Relaxed structures from a DFT study of S substituting for Al at the coincidence interface of NiAl(110) with Ta-terminated WC-type TaN(0001)

They can include metastable forms and reference structures, such as a clean host or a free molecule. Learned potentials proposed many of the starting structures, and made any amorphous part.

A slab (Al77N60Ni78STa80), relaxed in r2SCAN with the first 66 atoms held:
296
Lattice="-8.5906 8.0993 0 -5.7271 -12.149 0 0 0 34.22" pbc="T T F"
N -5.776 -12.077 13.678
N -7.926 -10.06 13.691
N -5.057 -9.253 13.666
N -7.192 -7.238 13.715
N -4.347 -6.405 13.658
N -9.377 -5.212 13.719
N -6.496 -4.389 13.7
N -3.619 -3.574 13.664
N -11.529 -3.186 13.681
N -8.662 -2.391 13.712
N -5.774 -1.571 13.706
N -2.891 -0.736 13.701
N -10.801 -0.348 13.687
N -7.946 0.446 13.712
N -5.075 1.257 13.721
N -10.095 2.502 13.665
N -7.24 3.281 13.685
N -4.354 4.089 13.689
N -9.35 5.323 13.689
N -6.504 6.116 13.692
Ta -6.258 -10.439 15.127
Ta -10.57 -6.49 15.116
Ta -4.807 -4.744 15.087
Ta -12.706 -4.4 15.136
Ta -1.972 -3.976 15.134
Ta -4.045 -1.955 15.143
Ta -12.017 -1.556 15.139
Ta -1.183 -1.141 15.142
Ta -11.3 1.288 15.13
Ta -8.502 2.066 15.136
Ta -8.389 -8.433 15.154
Ta -5.473 -7.631 15.151
Ta -7.681 -5.612 15.211
Ta -9.924 -3.611 15.167
Ta -6.971 -2.798 15.161
Ta -9.159 -0.771 15.153
Ta -6.274 0.002 15.209
Ta -3.388 0.92 15.209
Ta -5.632 2.887 15.154
Ta -7.689 4.861 15.161
Ni -6.776 -7.657 17.292
Ni -6.16 -3.87 17.343
Ni -3.618 -3.742 17.341
Ni -8.66 -3.427 17.311
Ni -9.226 4.608 17.335
Al -5 -9.488 17.447
Ni -9.249 -7.402 17.401
Al -4.876 -5.99 17.439
Ni -12.14 -3.371 17.392
Ni -11.786 0.283 17.415
Ni -0.622 0.339 17.368
Ni -8.971 0.642 17.386
Ni -6.026 4.74 17.429
Al -7.783 -9.829 17.483
Al -10.506 -5.218 17.467
Al -10.401 -1.681 17.462
Al -2.237 -1.731 17.526
Al -7.613 -1.33 17.498
Al -10.517 2.52 17.458
Al -7.501 2.811 17.491
Al -7.726 6.531 17.461
Al -5.051 -1.598 17.575
Ni -3.52 0.257 17.595
Ni -6.215 0.777 17.558
Al -4.656 2.576 17.6
Al -7.745 -5.571 17.841
S -9.332 5.289 4.752
Ta -6.262 -10.468 6.511
Ta -8.401 -8.447 6.514
Ta -5.549 -7.641 6.506
Ta -10.541 -6.427 6.514
Ta -7.688 -5.619 6.51
Ta -4.833 -4.812 6.508
Ta -12.676 -4.378 6.51
Ta -2.002 -4.035 6.477
Ta -9.834 -3.593 6.508
Ta -6.975 -2.784 6.509
Ta -4.145 -1.962 6.512
Ta -11.994 -1.566 6.503
Ta -1.261 -1.111 6.481
Ta -9.126 -0.757 6.507
Ta -6.254 0.062 6.511
Ta -3.391 0.873 6.514
Ta -11.277 1.26 6.506
Ta -8.396 2.046 6.51
Ta -5.528 2.891 6.514
Ta -7.632 4.9 6.482
N -9.36 5.319 7.923
N -5.779 -12.086 7.972
N -7.93 -10.066 7.982
N -5.067 -9.258 7.975
N -10.073 -8.045 7.984
N -7.215 -7.233 7.982
N -4.354 -6.427 7.973
N -12.212 -6.018 7.975
N -9.357 -5.209 7.981
N -6.503 -4.399 7.978
N -3.646 -3.59 7.97
N -11.511 -3.19 7.973
N -8.646 -2.377 7.978
N -5.779 -1.564 7.978
N -2.925 -0.747 7.975
N -10.794 -0.355 7.973
N -7.93 0.462 7.975
N -5.065 1.27 7.984
N -10.079 2.475 7.969
N -7.204 3.287 7.975
Ta -6.263 -10.471 9.381
Ta -8.409 -8.446 9.389
Ta -5.547 -7.636 9.38
Ta -10.555 -6.424 9.387
Ta -7.694 -5.611 9.39
Ta -4.832 -4.801 9.377
Ta -12.706 -4.4 9.376
Ta -1.966 -3.991 9.361
Ta -9.84 -3.589 9.386
Ta -6.979 -2.777 9.387
Ta -4.112 -1.965 9.38
Ta -11.989 -1.564 9.378
Ta -1.249 -1.157 9.366
Ta -9.126 -0.755 9.384
Ta -6.261 0.057 9.391
Ta -3.397 0.869 9.391
Ta -11.274 1.272 9.376
Ta -8.41 2.083 9.378
Ta -5.545 2.891 9.389
Ta -7.692 4.915 9.368
N -5.782 -12.093 10.82
N -7.933 -10.067 10.833
N -5.067 -9.255 10.822
N -7.216 -7.228 10.837
N -4.352 -6.421 10.818
N -9.36 -5.21 10.837
N -6.506 -4.398 10.833
N -3.633 -3.581 10.817
N -11.51 -3.186 10.826
N -8.648 -2.376 10.834
N -5.783 -1.563 10.835
N -2.917 -0.749 10.83
N -10.793 -0.35 10.823
N -7.93 0.457 10.833
N -5.068 1.267 10.84
N -10.078 2.488 10.816
N -7.217 3.292 10.827
N -4.353 4.1 10.835
N -9.361 5.324 10.812
N -6.501 6.126 10.824
Ta -4.83 -4.794 12.25
Ta -1.963 -3.984 12.249
Ta -6.259 -10.467 12.261
Ta -8.408 -8.447 12.276
Ta -5.544 -7.629 12.263
Ta -10.557 -6.429 12.268
Ta -7.693 -5.613 12.294
Ta -12.704 -4.401 12.261
Ta -9.843 -3.593 12.278
Ta -6.981 -2.778 12.279
Ta -4.109 -1.957 12.27
Ta -11.988 -1.562 12.261
Ta -1.245 -1.151 12.263
Ta -9.127 -0.759 12.274
Ta -6.261 0.052 12.289
Ta -3.396 0.869 12.287
Ta -11.273 1.277 12.255
Ta -8.413 2.076 12.266
Ta -5.548 2.88 12.278
Ta -7.695 4.914 12.263
Ni -3.431 -5.67 19.428
Al -13.471 -3.557 19.445
Ni -11.996 -1.539 19.419
Ni -6.354 -9.671 19.486
Al -4.867 -7.681 19.481
Al -10.549 -7.564 19.54
Ni -11.958 -5.51 19.453
Al -4.849 -3.61 19.505
Al -2.025 -3.604 19.467
Al -10.519 -3.491 19.486
Ni -9.027 -1.502 19.505
Al -2.007 0.429 19.515
Al -10.5 0.481 19.457
Al -7.67 0.563 19.531
Ni -9.092 2.552 19.458
Al -7.683 4.612 19.467
Ni -9.188 6.552 19.46
Al -7.746 -7.629 19.557
Ni -6.199 -5.628 19.612
Al -7.636 -3.533 19.556
Ni -3.505 -1.567 19.591
Ni -6.277 -1.497 19.62
Al -4.858 0.51 19.599
Ni -3.383 2.492 19.6
Ni -6.219 2.581 19.572
Ni -9.198 -5.553 19.655
Al -4.841 -9.629 21.492
Ni -6.254 -7.587 21.539
Ni -9.135 -3.57 21.547
Ni -12.024 -3.535 21.472
Ni -3.403 -3.524 21.538
Al -10.561 -1.537 21.496
Al -1.971 -1.534 21.547
Ni -11.97 0.471 21.475
Ni -9.138 0.494 21.531
Ni -0.548 0.492 21.515
Al -10.567 2.522 21.499
Al -7.726 2.536 21.547
Ni -9.15 4.548 21.486
Ni -6.292 4.53 21.533
Al -7.718 6.572 21.501
Al -7.688 -9.622 21.571
Ni -9.144 -7.578 21.586
Al -10.619 -5.566 21.578
Al -7.686 -5.575 21.579
Al -4.781 -5.588 21.565
Ni -6.234 -3.569 21.581
Al -7.705 -1.531 21.582
Al -4.846 -1.521 21.614
Ni -6.285 0.521 21.598
Ni -3.398 0.492 21.59
Al -4.833 2.53 21.59
Al -4.809 -7.591 23.537
Al -13.428 -3.551 23.531
Al -10.592 -3.562 23.541
Ni -12 -1.536 23.543
Al -10.575 0.492 23.541
Ni -6.24 -9.604 23.56
Al -7.682 -7.59 23.571
Ni -12.036 -5.594 23.571
Ni -9.147 -5.581 23.59
Ni -6.239 -5.559 23.59
Ni -3.369 -5.561 23.591
Al -7.706 -3.556 23.569
Al -4.796 -3.541 23.602
Al -1.963 -3.543 23.577
Ni -9.163 -1.548 23.562
Ni -6.276 -1.535 23.604
Ni -3.369 -1.503 23.615
Al -7.726 0.488 23.574
Al -4.839 0.507 23.591
Al -1.954 0.517 23.573
Ni -9.167 2.512 23.585
Ni -6.3 2.514 23.585
Ni -3.397 2.547 23.584
Al -7.743 4.543 23.565
Al -4.865 4.546 23.572
Ni -9.136 6.586 23.586
Ni -6.251 -11.636 25.561
Al -7.687 -9.613 25.587
Al -4.828 -9.618 25.582
Ni -9.139 -7.595 25.562
Ni -6.239 -7.587 25.559
Al -10.585 -5.581 25.588
Al -7.701 -5.577 25.593
Al -4.825 -5.565 25.589
Ni -12.013 -3.551 25.558
Ni -9.155 -3.563 25.555
Ni -6.274 -3.549 25.567
Ni -3.368 -3.535 25.644
Al -10.577 -1.532 25.58
Al -7.722 -1.532 25.593
Al -4.841 -1.519 25.597
Ni -11.99 0.495 25.555
Ni -9.155 0.49 25.561
Ni -6.288 0.497 25.58
Ni -3.391 0.509 25.567
Al -7.716 2.519 25.587
Al -4.842 2.521 25.594
Ni -6.287 4.536 25.564
Ni -9.153 4.551 25.634
Al -7.7 6.572 25.586
Al -1.959 -1.528 25.659
Al -10.566 2.54 25.651
Ni -6.262 -9.622 27.498
Ni -11.99 -5.576 27.512
Ni -9.145 -5.579 27.496
Ni -6.276 -5.572 27.503
Ni -3.492 -5.6 27.511
Ni -11.993 -1.52 27.5
Ni -9.148 -1.526 27.499
Ni -6.29 -1.525 27.507
Ni -3.491 -1.488 27.507
Ni -9.052 2.493 27.509
Ni -6.274 2.521 27.506
Ni -3.399 2.526 27.494
Ni -9.031 6.614 27.511
Al -7.697 -7.601 27.674
Al -4.84 -7.602 27.694
Al -7.718 -3.551 27.681
Al -13.415 -3.536 27.697
Al -10.571 -3.55 27.683
Al -4.86 -3.545 27.678
Al -10.572 0.507 27.677
Al -7.711 0.491 27.698
Al -4.843 0.509 27.692
Al -1.966 0.501 27.674
Al -7.687 4.549 27.684
Al -4.837 4.543 27.681

A slab (Al77N60Ni78STa80), relaxed in r2SCAN with the first 66 atoms held:
296
Lattice="-8.5906 8.0993 0 -5.7271 -12.149 0 0 0 34.22" pbc="T T F"
N -5.776 -12.077 13.678
N -7.926 -10.06 13.691
N -5.057 -9.253 13.666
N -7.192 -7.238 13.715
N -4.347 -6.405 13.658
N -9.377 -5.212 13.719
N -6.496 -4.389 13.7
N -3.619 -3.574 13.664
N -11.529 -3.186 13.681
N -8.662 -2.391 13.712
N -5.774 -1.571 13.706
N -2.891 -0.736 13.701
N -10.801 -0.348 13.687
N -7.946 0.446 13.712
N -5.075 1.257 13.721
N -10.095 2.502 13.665
N -7.24 3.281 13.685
N -4.354 4.089 13.689
N -9.35 5.323 13.689
N -6.504 6.116 13.692
Ta -6.258 -10.439 15.127
Ta -10.57 -6.49 15.116
Ta -4.807 -4.744 15.087
Ta -12.706 -4.4 15.136
Ta -1.972 -3.976 15.134
Ta -4.045 -1.955 15.143
Ta -12.017 -1.556 15.139
Ta -1.183 -1.141 15.142
Ta -11.3 1.288 15.13
Ta -8.502 2.066 15.136
Ta -8.389 -8.433 15.154
Ta -5.473 -7.631 15.151
Ta -7.681 -5.612 15.211
Ta -9.924 -3.611 15.167
Ta -6.971 -2.798 15.161
Ta -9.159 -0.771 15.153
Ta -6.274 0.002 15.209
Ta -3.388 0.92 15.209
Ta -5.632 2.887 15.154
Ta -7.689 4.861 15.161
Ni -6.776 -7.657 17.292
Ni -6.16 -3.87 17.343
Ni -3.618 -3.742 17.341
Ni -8.66 -3.427 17.311
Ni -9.226 4.608 17.335
Al -5 -9.488 17.447
Ni -9.249 -7.402 17.401
Al -4.876 -5.99 17.439
Ni -12.14 -3.371 17.392
Ni -11.786 0.283 17.415
Ni -0.622 0.339 17.368
Ni -8.971 0.642 17.386
Ni -6.026 4.74 17.429
Al -7.783 -9.829 17.483
Al -10.506 -5.218 17.467
Al -10.401 -1.681 17.462
Al -2.237 -1.731 17.526
Al -7.613 -1.33 17.498
Al -10.517 2.52 17.458
Al -7.501 2.811 17.491
Al -7.726 6.531 17.461
Al -5.051 -1.598 17.575
Ni -3.52 0.257 17.595
Ni -6.215 0.777 17.558
Al -4.656 2.576 17.6
Al -7.745 -5.571 17.841
Ta -6.258 -10.475 6.503
Ta -8.406 -8.45 6.508
Ta -5.543 -7.64 6.502
Ta -10.552 -6.427 6.507
Ta -7.691 -5.615 6.508
Ta -4.828 -4.804 6.501
Ta -12.7 -4.401 6.503
Ta -1.962 -3.995 6.5
Ta -9.836 -3.592 6.507
Ta -6.974 -2.78 6.509
Ta -4.111 -1.969 6.505
Ta -11.984 -1.566 6.502
Ta -1.247 -1.16 6.503
Ta -9.12 -0.757 6.507
Ta -6.257 0.053 6.511
Ta -3.395 0.864 6.509
Ta -11.268 1.269 6.499
Ta -8.404 2.077 6.505
Ta -5.541 2.887 6.509
Ta -7.688 4.913 6.503
N -5.781 -12.094 7.971
N -7.931 -10.069 7.976
N -5.066 -9.259 7.97
N -7.215 -7.234 7.976
N -4.35 -6.424 7.968
N -12.224 -6.021 7.973
N -9.361 -5.211 7.978
N -6.5 -4.399 7.976
N -3.634 -3.587 7.97
N -11.507 -3.186 7.972
N -8.645 -2.376 7.977
N -5.783 -1.565 7.979
N -2.918 -0.753 7.975
N -10.791 -0.351 7.971
N -7.928 0.458 7.977
N -5.066 1.268 7.98
N -10.076 2.485 7.969
N -7.212 3.293 7.975
N -4.35 4.103 7.977
N -9.36 5.32 7.97
Ta -6.262 -10.47 9.376
Ta -8.41 -8.447 9.384
Ta -5.546 -7.635 9.376
Ta -10.557 -6.424 9.383
Ta -7.695 -5.612 9.387
Ta -4.831 -4.8 9.373
Ta -12.704 -4.398 9.377
Ta -1.966 -3.99 9.372
Ta -9.841 -3.589 9.384
Ta -6.979 -2.778 9.386
Ta -4.114 -1.965 9.381
Ta -11.988 -1.563 9.375
Ta -1.25 -1.155 9.377
Ta -9.125 -0.754 9.383
Ta -6.262 0.056 9.389
Ta -3.398 0.868 9.386
Ta -11.272 1.273 9.372
Ta -8.409 2.08 9.379
Ta -5.546 2.889 9.385
Ta -7.693 4.916 9.378
N -5.781 -12.09 10.82
N -7.933 -10.067 10.829
N -5.067 -9.255 10.819
N -7.217 -7.228 10.833
N -4.351 -6.42 10.815
N -9.36 -5.211 10.835
N -6.505 -4.399 10.831
N -3.634 -3.581 10.818
N -11.509 -3.185 10.825
N -8.648 -2.376 10.834
N -5.784 -1.563 10.836
N -2.918 -0.748 10.831
N -10.793 -0.349 10.822
N -7.93 0.457 10.833
N -5.067 1.267 10.839
N -10.078 2.487 10.818
N -7.216 3.291 10.829
N -4.353 4.099 10.831
N -9.36 5.325 10.822
N -6.499 6.127 10.825
Ta -4.83 -4.795 12.249
Ta -6.259 -10.466 12.259
Ta -8.408 -8.447 12.274
Ta -5.544 -7.629 12.261
Ta -10.557 -6.429 12.267
Ta -7.694 -5.613 12.292
Ta -12.704 -4.401 12.261
Ta -1.963 -3.984 12.253
Ta -9.843 -3.593 12.277
Ta -6.981 -2.778 12.279
Ta -4.11 -1.957 12.27
Ta -11.988 -1.561 12.26
Ta -1.246 -1.15 12.266
Ta -9.127 -0.759 12.274
Ta -6.261 0.051 12.289
Ta -3.396 0.869 12.286
Ta -11.273 1.277 12.254
Ta -8.413 2.075 12.266
Ta -5.548 2.88 12.277
Ta -7.694 4.914 12.266
Ni -3.436 -5.673 19.426
Al -13.477 -3.558 19.449
Ni -12.002 -1.538 19.423
Ni -6.358 -9.674 19.493
Al -4.876 -7.683 19.479
Al -10.542 -7.563 19.539
Ni -11.956 -5.51 19.451
Al -4.852 -3.61 19.5
Al -2.028 -3.605 19.461
Al -10.519 -3.489 19.48
Al -7.633 -3.529 19.548
Ni -9.025 -1.5 19.506
Al -2.011 0.43 19.526
Al -10.499 0.481 19.453
Al -7.663 0.564 19.53
Ni -9.088 2.552 19.452
Al -7.678 4.613 19.465
Ni -9.192 6.549 19.463
Al -7.747 -7.631 19.557
Ni -6.203 -5.626 19.609
Ni -9.195 -5.549 19.648
Ni -3.505 -1.568 19.594
Ni -6.271 -1.494 19.622
Al -4.852 0.511 19.606
Ni -3.382 2.491 19.608
Ni -6.21 2.582 19.574
Al -4.848 -9.634 21.496
Ni -6.264 -7.593 21.541
Ni -9.13 -3.563 21.532
Ni -12.02 -3.537 21.468
Ni -3.409 -3.533 21.525
Al -10.56 -1.535 21.487
Ni -11.977 0.467 21.466
Ni -9.132 0.498 21.523
Ni -0.555 0.487 21.534
Al -10.568 2.519 21.485
Al -7.72 2.538 21.535
Ni -9.152 4.55 21.47
Ni -6.277 4.529 21.529
Al -7.715 6.573 21.495
Al -7.695 -9.63 21.59
Ni -9.137 -7.573 21.589
Al -10.609 -5.565 21.57
Al -7.685 -5.575 21.576
Al -4.794 -5.592 21.556
Ni -6.239 -3.565 21.573
Al -7.704 -1.526 21.577
Al -4.845 -1.519 21.62
Al -1.98 -1.533 21.557
Ni -6.276 0.523 21.609
Ni -3.402 0.491 21.622
Al -4.821 2.529 21.605
Al -4.812 -7.598 23.537
Al -13.417 -3.551 23.532
Al -10.582 -3.563 23.535
Ni -11.987 -1.53 23.528
Al -10.578 0.499 23.523
Al -7.727 4.551 23.532
Ni -6.246 -9.625 23.577
Al -7.684 -7.604 23.588
Ni -12.015 -5.589 23.552
Ni -9.14 -5.585 23.576
Ni -6.244 -5.574 23.589
Ni -3.384 -5.563 23.556
Al -7.711 -3.562 23.562
Al -4.818 -3.543 23.587
Al -1.966 -3.537 23.553
Ni -9.162 -1.539 23.551
Ni -6.289 -1.535 23.598
Ni -3.39 -1.507 23.638
Al -7.729 0.493 23.575
Al -4.84 0.503 23.633
Al -1.973 0.51 23.624
Ni -9.161 2.52 23.552
Ni -6.307 2.517 23.58
Ni -3.395 2.531 23.633
Al -4.853 4.539 23.581
Ni -9.129 6.592 23.577
Ni -6.213 -11.642 25.584
Al -7.665 -9.63 25.633
Al -4.788 -9.616 25.558
Ni -9.139 -7.651 25.599
Ni -6.219 -7.599 25.567
Al -10.565 -5.601 25.578
Al -7.703 -5.6 25.591
Al -4.813 -5.556 25.594
Ni -11.989 -3.556 25.563
Ni -9.153 -3.573 25.552
Ni -6.289 -3.564 25.563
Ni -3.389 -3.488 25.603
Al -10.567 -1.534 25.569
Al -7.741 -1.538 25.582
Al -4.886 -1.513 25.621
Al -1.943 -1.501 25.639
Ni -11.973 0.511 25.557
Ni -9.182 0.503 25.551
Ni -6.334 0.493 25.58
Al -7.738 2.522 25.589
Al -4.886 2.505 25.605
Al -10.57 2.556 25.586
Ni -6.297 4.537 25.557
Ni -9.118 4.566 25.57
Al -7.672 6.571 25.568
Ni -3.443 0.5 25.681
Ni -6.133 -9.603 27.488
Ni -11.973 -5.595 27.501
Ni -9.138 -5.603 27.499
Ni -6.271 -5.578 27.497
Ni -3.389 -5.545 27.513
Ni -6.373 -1.556 27.497
Ni -11.961 -1.515 27.498
Ni -9.164 -1.531 27.505
Ni -3.455 -1.47 27.529
Ni -9.162 2.538 27.518
Ni -6.343 2.525 27.497
Ni -3.457 2.472 27.517
Ni -9.011 6.566 27.501
Al -7.68 -7.628 27.66
Al -4.803 -7.568 27.696
Al -10.548 -3.568 27.687
Al -7.721 -3.565 27.682
Al -4.853 -3.55 27.664
Al -13.335 -3.548 27.729
Al -1.964 -3.51 27.681
Al -10.57 0.513 27.692
Al -7.755 0.498 27.652
Al -1.718 0.511 27.724
Al -7.689 4.526 27.706
Al -4.845 4.536 27.667
S -3.858 0.505 28.437

A slab (Al77N60Ni78STa80), relaxed in r2SCAN with the first 66 atoms held:
296
Lattice="-8.5906 8.0993 0 -5.7271 -12.149 0 0 0 34.22" pbc="T T F"
N -5.776 -12.077 13.678
N -7.926 -10.06 13.691
N -5.057 -9.253 13.666
N -7.192 -7.238 13.715
N -4.347 -6.405 13.658
N -9.377 -5.212 13.719
N -6.496 -4.389 13.7
N -3.619 -3.574 13.664
N -11.529 -3.186 13.681
N -8.662 -2.391 13.712
N -5.774 -1.571 13.706
N -2.891 -0.736 13.701
N -10.801 -0.348 13.687
N -7.946 0.446 13.712
N -5.075 1.257 13.721
N -10.095 2.502 13.665
N -7.24 3.281 13.685
N -4.354 4.089 13.689
N -9.35 5.323 13.689
N -6.504 6.116 13.692
Ta -6.258 -10.439 15.127
Ta -10.57 -6.49 15.116
Ta -4.807 -4.744 15.087
Ta -12.706 -4.4 15.136
Ta -1.972 -3.976 15.134
Ta -4.045 -1.955 15.143
Ta -12.017 -1.556 15.139
Ta -1.183 -1.141 15.142
Ta -11.3 1.288 15.13
Ta -8.502 2.066 15.136
Ta -8.389 -8.433 15.154
Ta -5.473 -7.631 15.151
Ta -7.681 -5.612 15.211
Ta -9.924 -3.611 15.167
Ta -6.971 -2.798 15.161
Ta -9.159 -0.771 15.153
Ta -6.274 0.002 15.209
Ta -3.388 0.92 15.209
Ta -5.632 2.887 15.154
Ta -7.689 4.861 15.161
Ni -6.776 -7.657 17.292
Ni -6.16 -3.87 17.343
Ni -3.618 -3.742 17.341
Ni -8.66 -3.427 17.311
Ni -9.226 4.608 17.335
Al -5 -9.488 17.447
Ni -9.249 -7.402 17.401
Al -4.876 -5.99 17.439
Ni -12.14 -3.371 17.392
Ni -11.786 0.283 17.415
Ni -0.622 0.339 17.368
Ni -8.971 0.642 17.386
Ni -6.026 4.74 17.429
Al -7.783 -9.829 17.483
Al -10.506 -5.218 17.467
Al -10.401 -1.681 17.462
Al -2.237 -1.731 17.526
Al -7.613 -1.33 17.498
Al -10.517 2.52 17.458
Al -7.501 2.811 17.491
Al -7.726 6.531 17.461
Al -5.051 -1.598 17.575
Ni -3.52 0.257 17.595
Ni -6.215 0.777 17.558
Al -4.656 2.576 17.6
Al -7.745 -5.571 17.841
Ta -6.258 -10.475 6.503
Ta -8.406 -8.45 6.508
Ta -5.543 -7.64 6.502
Ta -10.552 -6.427 6.507
Ta -7.691 -5.615 6.509
Ta -4.827 -4.804 6.502
Ta -12.7 -4.401 6.503
Ta -1.962 -3.995 6.5
Ta -9.836 -3.592 6.508
Ta -6.974 -2.78 6.509
Ta -4.111 -1.969 6.506
Ta -11.984 -1.566 6.502
Ta -1.247 -1.16 6.503
Ta -9.12 -0.757 6.507
Ta -6.257 0.053 6.511
Ta -3.395 0.864 6.509
Ta -11.268 1.269 6.5
Ta -8.404 2.077 6.505
Ta -5.541 2.887 6.509
Ta -7.688 4.913 6.504
N -5.781 -12.094 7.971
N -7.931 -10.069 7.976
N -5.066 -9.259 7.97
N -7.215 -7.234 7.976
N -4.35 -6.424 7.968
N -12.224 -6.021 7.973
N -9.361 -5.211 7.978
N -6.5 -4.399 7.976
N -3.634 -3.587 7.97
N -11.507 -3.186 7.973
N -8.645 -2.376 7.978
N -5.783 -1.565 7.979
N -2.918 -0.753 7.975
N -10.791 -0.351 7.971
N -7.928 0.458 7.977
N -5.066 1.268 7.98
N -10.076 2.485 7.969
N -7.212 3.293 7.975
N -4.35 4.103 7.978
N -9.36 5.32 7.97
Ta -6.262 -10.47 9.376
Ta -8.41 -8.447 9.384
Ta -5.546 -7.635 9.376
Ta -10.557 -6.424 9.383
Ta -7.695 -5.612 9.387
Ta -4.831 -4.8 9.374
Ta -12.704 -4.398 9.377
Ta -1.966 -3.99 9.372
Ta -9.841 -3.589 9.384
Ta -6.979 -2.778 9.386
Ta -4.114 -1.965 9.381
Ta -11.988 -1.563 9.375
Ta -1.25 -1.155 9.378
Ta -9.125 -0.754 9.383
Ta -6.262 0.056 9.389
Ta -3.398 0.868 9.387
Ta -11.272 1.273 9.372
Ta -8.409 2.08 9.379
Ta -5.546 2.889 9.386
Ta -7.693 4.916 9.378
N -5.781 -12.09 10.821
N -7.933 -10.067 10.83
N -5.067 -9.255 10.82
N -7.217 -7.228 10.833
N -4.351 -6.42 10.815
N -9.36 -5.211 10.836
N -6.505 -4.399 10.831
N -3.634 -3.581 10.818
N -11.509 -3.185 10.825
N -8.648 -2.376 10.834
N -5.784 -1.563 10.836
N -2.918 -0.748 10.831
N -10.793 -0.349 10.823
N -7.93 0.457 10.834
N -5.067 1.267 10.839
N -10.078 2.487 10.818
N -7.216 3.291 10.829
N -4.353 4.099 10.832
N -9.361 5.325 10.822
N -6.499 6.127 10.825
Ta -4.83 -4.795 12.249
Ta -6.259 -10.466 12.259
Ta -8.408 -8.447 12.274
Ta -5.544 -7.629 12.261
Ta -10.557 -6.43 12.267
Ta -7.694 -5.613 12.292
Ta -12.704 -4.401 12.261
Ta -1.963 -3.984 12.253
Ta -9.843 -3.593 12.277
Ta -6.981 -2.778 12.279
Ta -4.11 -1.957 12.27
Ta -11.988 -1.561 12.26
Ta -1.246 -1.15 12.267
Ta -9.127 -0.759 12.274
Ta -6.261 0.051 12.289
Ta -3.397 0.869 12.286
Ta -11.273 1.277 12.254
Ta -8.413 2.075 12.266
Ta -5.548 2.88 12.277
Ta -7.694 4.914 12.266
Ni -3.432 -5.672 19.428
Al -13.469 -3.559 19.443
Ni -11.994 -1.538 19.421
Ni -6.354 -9.676 19.488
Al -4.87 -7.683 19.477
Al -10.547 -7.565 19.54
Ni -11.955 -5.511 19.454
Al -4.851 -3.613 19.504
Al -2.025 -3.605 19.469
Al -10.516 -3.492 19.485
Ni -9.024 -1.501 19.509
Al -2.009 0.427 19.513
Al -10.498 0.48 19.455
Al -7.668 0.562 19.53
Ni -9.089 2.552 19.457
Al -7.681 4.611 19.467
Ni -9.187 6.55 19.46
Al -7.749 -7.633 19.555
Ni -6.204 -5.63 19.614
Al -7.637 -3.535 19.557
Ni -3.508 -1.57 19.59
Ni -6.279 -1.5 19.621
Al -4.86 0.507 19.598
Ni -3.387 2.487 19.604
Ni -6.217 2.58 19.573
Ni -9.196 -5.555 19.658
Al -4.841 -9.633 21.488
Ni -6.257 -7.593 21.537
Ni -12.02 -3.538 21.47
Ni -3.408 -3.527 21.54
Al -10.559 -1.542 21.494
Al -1.973 -1.538 21.542
Ni -11.972 0.467 21.469
Ni -9.132 0.488 21.528
Ni -0.546 0.49 21.508
Al -10.565 2.518 21.493
Al -7.72 2.532 21.545
Ni -9.143 4.546 21.489
Ni -6.289 4.527 21.535
Al -7.711 6.57 21.496
Al -7.69 -9.624 21.569
Ni -9.145 -7.582 21.588
Al -10.617 -5.57 21.581
Al -7.686 -5.579 21.584
Al -4.788 -5.592 21.559
Ni -9.134 -3.574 21.55
Ni -6.237 -3.573 21.584
Al -7.703 -1.536 21.588
Al -4.852 -1.525 21.612
Ni -6.285 0.516 21.602
Ni -3.404 0.492 21.587
Al -4.835 2.526 21.596
Al -4.813 -7.596 23.536
Al -13.424 -3.556 23.529
Al -10.596 -3.571 23.545
Ni -12.001 -1.543 23.534
Al -10.576 0.477 23.527
Ni -6.238 -9.606 23.553
Al -7.678 -7.593 23.574
Ni -12.04 -5.603 23.577
Ni -9.148 -5.588 23.595
Ni -6.234 -5.561 23.598
Ni -3.385 -5.568 23.565
Al -7.709 -3.561 23.572
Al -4.794 -3.544 23.616
Al -1.961 -3.549 23.565
Ni -9.164 -1.557 23.563
Ni -6.27 -1.542 23.617
Ni -3.386 -1.504 23.596
Al -7.721 0.48 23.583
Al -4.842 0.502 23.601
Al -1.952 0.521 23.557
Ni -9.151 2.499 23.562
Ni -6.304 2.509 23.597
Ni -3.395 2.544 23.586
Al -7.744 4.534 23.578
Al -4.862 4.539 23.575
Ni -9.118 6.583 23.558
Al -1.95 -1.462 25.547
Al -10.568 2.458 25.542
Ni -6.24 -11.642 25.558
Al -7.674 -9.616 25.589
Al -4.828 -9.625 25.574
Ni -9.127 -7.606 25.566
Ni -6.23 -7.584 25.57
Al -10.587 -5.594 25.593
Al -7.701 -5.579 25.599
Al -4.812 -5.559 25.615
Ni -12.021 -3.569 25.568
Ni -9.167 -3.568 25.561
Ni -6.287 -3.551 25.567
Al -10.589 -1.544 25.582
Al -7.728 -1.538 25.598
Al -4.829 -1.529 25.633
Ni -11.999 0.487 25.554
Ni -9.16 0.477 25.567
Ni -6.287 0.488 25.6
Ni -3.384 0.504 25.572
Al -7.725 2.511 25.62
Al -4.836 2.511 25.601
Ni -6.279 4.522 25.564
Al -7.712 6.551 25.61
Ni -3.317 -3.541 25.691
Ni -9.197 4.538 25.689
Ni -6.234 -9.625 27.503
Ni -11.987 -5.59 27.519
Ni -9.146 -5.587 27.5
Ni -6.282 -5.574 27.508
Ni -3.357 -5.496 27.527
Ni -3.336 -1.599 27.521
Ni -12.02 -1.531 27.504
Ni -9.166 -1.527 27.501
Ni -6.318 -1.515 27.518
Ni -6.248 2.494 27.518
Ni -3.382 2.509 27.496
Ni -9.193 2.583 27.527
Ni -9.161 6.497 27.529
S -1.96 -3.549 27.608
Al -7.684 -7.609 27.678
Al -4.813 -7.567 27.686
Al -13.442 -3.586 27.691
Al -10.585 -3.557 27.688
Al -7.747 -3.553 27.688
Al -4.963 -3.538 27.683
Al -10.585 0.484 27.677
Al -7.743 0.518 27.689
Al -4.809 0.463 27.681
Al -1.952 0.509 27.672
Al -7.583 4.526 27.693
Al -4.808 4.528 27.686
